Relaxed structures from a DFT study of the etch step (*CH2)2(*O)SiF + H2O(g) → (*CH2)(*O)SiF(OH) + *CH3 (H2O breaking the Si-C back bond; CH2 in place of two of the site's O neighbours) on α-cristobalite SiO2(101) with 4.9 single silanols per nm²

They can include metastable forms and reference structures, such as a clean host or a free molecule. Learned potentials proposed many of the starting structures, and made any amorphous part.

A slab (C2FH21O62Si32), relaxed in r2SCAN+rVV10 with the first 40 atoms held:
118
Lattice="12.8567 0 0 -2.0524 12.6918 0 0 0 22.5" pbc="T T F"
H 7.08 2.814 6
H 3.353 5.987 6
H -0.375 9.16 6
H 8.755 12.333 6
H 1.73 0.184 6.474
H 10.859 3.357 6.474
H 7.132 6.53 6.474
H 3.405 9.703 6.474
O 5.86 1.102 7.332
O 2.133 4.275 7.332
O 11.262 7.448 7.332
O 7.535 10.621 7.332
Si 6.589 2.542 7.355
Si 2.862 5.715 7.355
Si -0.866 8.888 7.355
Si 8.264 12.061 7.355
Si 2.254 0.294 7.843
O 9.266 0.518 7.774
Si 11.383 3.467 7.843
O 5.539 3.691 7.774
Si 7.656 6.64 7.843
O 1.812 6.864 7.774
Si 3.929 9.813 7.843
O 10.942 10.037 7.774
O 0 2.816 7.898
O 9.129 5.989 7.898
O 5.402 9.162 7.898
O 1.675 12.335 7.898
Si 5.232 0.017 8.345
O 2.383 1.84 8.29
Si 1.505 3.19 8.345
O 11.512 5.013 8.29
Si 10.634 6.363 8.345
O 7.785 8.186 8.29
Si 6.907 9.536 8.345
O 4.058 11.358 8.29
O 7.806 2.577 8.414
O 4.078 5.75 8.414
O 0.351 8.923 8.414
O 9.48 12.096 8.414
O 10.411 2.654 8.848
Si 10.773 11.243 8.846
Si 9.099 1.711 8.871
Si 5.374 4.89 8.855
O 6.679 5.842 8.86
Si 1.648 8.062 8.857
O 2.956 9.015 8.868
O -0.769 12.181 8.866
O 1.626 3.938 9.766
O 10.727 7.046 9.8
O 6.87 10.137 9.85
O 5.273 0.572 9.863
O 10.473 10.735 10.348
O 8.915 1.19 10.406
O 5.187 4.298 10.353
O 1.444 7.488 10.357
O 0.406 2.152 11.128
Si 1.036 3.632 11.22
O 8.968 5.708 11.195
Si 10.034 6.915 11.236
O 5.748 8.184 11.237
Si 4.607 0.283 11.312
Si 6.261 9.717 11.278
O 1.754 11.559 11.267
O 3.521 1.472 11.573
O -0.091 4.719 11.589
O 9.217 8.255 11.564
O 9.836 3.319 11.663
O 5.028 10.661 11.728
Si 9.643 1.699 11.79
Si 11.04 10.936 11.845
O 11.078 0.945 11.871
Si 5.733 4.369 11.876
Si 1.927 7.647 11.896
O -0.421 10.144 11.921
O 7.263 3.853 11.98
O 3.436 7.104 12.055
H 6.706 0.961 12.222
Si 8.768 4.429 12.16
O -1.521 12.476 12.226
Si 12.611 1.195 12.253
O 2.226 3.685 12.319
Si 1.076 10.557 12.348
O 5.714 5.872 12.442
O 11.174 6.706 12.366
Si 4.996 7.311 12.395
O 1.91 9.183 12.371
O 7.417 9.954 12.405
C 5.918 0.323 12.632
Si 3.395 2.628 12.696
Si -0.369 5.831 12.728
O 4.799 3.424 12.809
O 0.923 6.791 12.841
Si 8.818 9.231 12.775
O 9.977 10.345 12.917
Si 4.61 11.405 13.112
C 8.891 1.481 13.449
H 5.551 0.832 13.53
H 7.964 2.026 13.613
O -0.105 1.925 13.711
O 9.01 4.842 13.714
H 8.763 0.461 13.787
O 5.141 8.069 13.82
O 0.977 11.326 13.793
F 3.483 10.604 13.907
H 6.619 10.93 13.871
H 9.931 4.868 14.009
H 3.026 0.959 14.129
H 0.786 1.895 14.095
O 2.937 1.922 14.1
H 9.648 1.937 14.098
O -0.761 5.085 14.124
H -0.439 4.181 14.231
H 6.006 8.065 14.244
O 8.495 8.452 14.161
O 5.832 11.399 14.176
H 1.681 11.079 14.4
H 9.069 7.741 14.457
